Relaxed crystal structures

TiPt2H (I-4m2), relaxed in r2SCAN:
{"group": "I-4m2", "cell": {"a": 2.825, "c": 12.594}, "sites": [["Ti", "2a", 0, 0, 0], ["Pt", "4e", 0, 0, 0.3534], ["H", "2c", 0, 0.5, 0.25]]}

MgPt2TiO4 (C2/m), relaxed in r2SCAN:
{"group": "C2/m", "cell": {"a": 12.319, "b": 2.954, "c": 5.097, "beta": 98.27}, "sites": [["Ti", "2a", 0, 0, 0], ["Mg", "2d", 0, 0.5, 0.5], ["Pt", "4i", 0.2487, 0, 0.7571], ["O", "4i", 0.0844, 0, 0.7104], ["O", "4i", 0.4147, 0, 0.8128]]}

TiRe4OsN2 (P-3m1), relaxed in r2SCAN:
{"group": "P-3m1", "cell": {"a": 2.8, "c": 14.231}, "sites": [["Ti", "1a", 0, 0, 0], ["N", "2d", "1/3", "2/3", 0.0986], ["Re", "2c", 0, 0, 0.1949], ["Re", "2d", "1/3", "2/3", 0.3453], ["Os", "1b", 0, 0, 0.5]]}

TiRe4OsN2 (R-3m), no spin, relaxed in r2SCAN:
{"group": "R-3m", "cell": {"a": 2.818, "c": 42.136}, "sites": [["Ti", "3a", 0, 0, 0], ["N", "6c", 0, 0, 0.3012], ["Re", "6c", 0, 0, 0.3974], ["Re", "6c", 0, 0, 0.2189], ["Os", "3b", 0, 0, 0.5]]}

TiW2Os3N2 (P-3m1), relaxed in r2SCAN:
{"group": "P-3m1", "cell": {"a": 2.809, "c": 14.261}, "sites": [["Ti", "1a", 0, 0, 0], ["N", "2d", "1/3", "2/3", 0.0975], ["W", "2c", 0, 0, 0.1955], ["Os", "2d", "1/3", "2/3", 0.347], ["Os", "1b", 0, 0, 0.5]]}

TiRe4OsN2 (P-6m2), relaxed in PBEsol:
{"group": "P-6m2", "cell": {"a": 2.787, "c": 14.194}, "sites": [["Ti", "1a", 0, 0, 0], ["N", "2h", "1/3", "2/3", 0.0997], ["Re", "2g", 0, 0, 0.195], ["Re", "2h", "1/3", "2/3", 0.3471], ["Os", "1b", 0, 0, 0.5]]}

TiRe4OsN2 (P3m1), relaxed in PBEsol:
{"group": "P3m1", "cell": {"a": 2.783, "c": 14.233}, "sites": [["Ti", "1a", 0, 0, 0], ["N", "1b", "1/3", "2/3", 0.0996], ["Re", "1a", 0, 0, 0.1949], ["Os", "1b", "1/3", "2/3", 0.3443], ["Re", "1a", 0, 0, 0.4977], ["Re", "1b", "1/3", "2/3", 0.6535], ["Re", "1a", 0, 0, 0.8053], ["N", "1b", "1/3", "2/3", 0.9003]]}

TiTc4OsN2 (P-6m2), relaxed in r2SCAN:
{"group": "P-6m2", "cell": {"a": 2.788, "c": 14.102}, "sites": [["Ti", "1a", 0, 0, 0], ["N", "2h", "1/3", "2/3", 0.0997], ["Tc", "2g", 0, 0, 0.195], ["Tc", "2h", "1/3", "2/3", 0.3468], ["Os", "1b", 0, 0, 0.5]]}

TiRe4OsN2 (P-6m2), no spin, relaxed in r2SCAN:
{"group": "P-6m2", "cell": {"a": 2.798, "c": 14.245}, "sites": [["Ti", "1a", 0, 0, 0], ["N", "2h", "1/3", "2/3", 0.1002], ["Re", "2g", 0, 0, 0.1955], ["Re", "2h", "1/3", "2/3", 0.3472], ["Os", "1b", 0, 0, 0.5]]}

TiRe4RuN2 (P-6m2), relaxed in PBEsol:
{"group": "P-6m2", "cell": {"a": 2.784, "c": 14.154}, "sites": [["Ti", "1a", 0, 0, 0], ["N", "2h", "1/3", "2/3", 0.0999], ["Re", "2g", 0, 0, 0.1957], ["Re", "2h", "1/3", "2/3", 0.348], ["Ru", "1b", 0, 0, 0.5]]}

TiRe2Os3C2 (P-6m2), relaxed in PBEsol:
{"group": "P-6m2", "cell": {"a": 2.796, "c": 14.206}, "sites": [["Ti", "1a", 0, 0, 0], ["C", "2h", "1/3", "2/3", 0.1048], ["Re", "2g", 0, 0, 0.1975], ["Os", "2h", "1/3", "2/3", 0.3496], ["Os", "1b", 0, 0, 0.5]]}

CoTiS2 (P-3m1), relaxed in r2SCAN:
{"group": "P-3m1", "cell": {"a": 3.525, "c": 11.753}, "sites": [["Co", "2d", "1/3", "2/3", 0.0724], ["S", "2d", "1/3", "2/3", 0.878], ["Ti", "2c", 0, 0, 0.2516], ["S", "2d", "1/3", "2/3", 0.3646]]}

TiRe4OsN2 (P-6m2), relaxed in PBEsol:
{"group": "P-6m2", "cell": {"a": 2.771, "c": 14.397}, "sites": [["Ti", "1a", 0, 0, 0], ["N", "2i", "2/3", "1/3", 0.0977], ["Re", "2g", 0, 0, 0.1938], ["Re", "2h", "1/3", "2/3", 0.3508], ["Os", "1b", 0, 0, 0.5]]}

TiRe4OsN2 (P-6m2), relaxed in r2SCAN:
{"group": "P-6m2", "cell": {"a": 2.799, "c": 14.244}, "sites": [["Ti", "1a", 0, 0, 0], ["N", "2h", "1/3", "2/3", 0.1002], ["Re", "2g", 0, 0, 0.1955], ["Re", "2h", "1/3", "2/3", 0.3472], ["Os", "1b", 0, 0, 0.5]]}
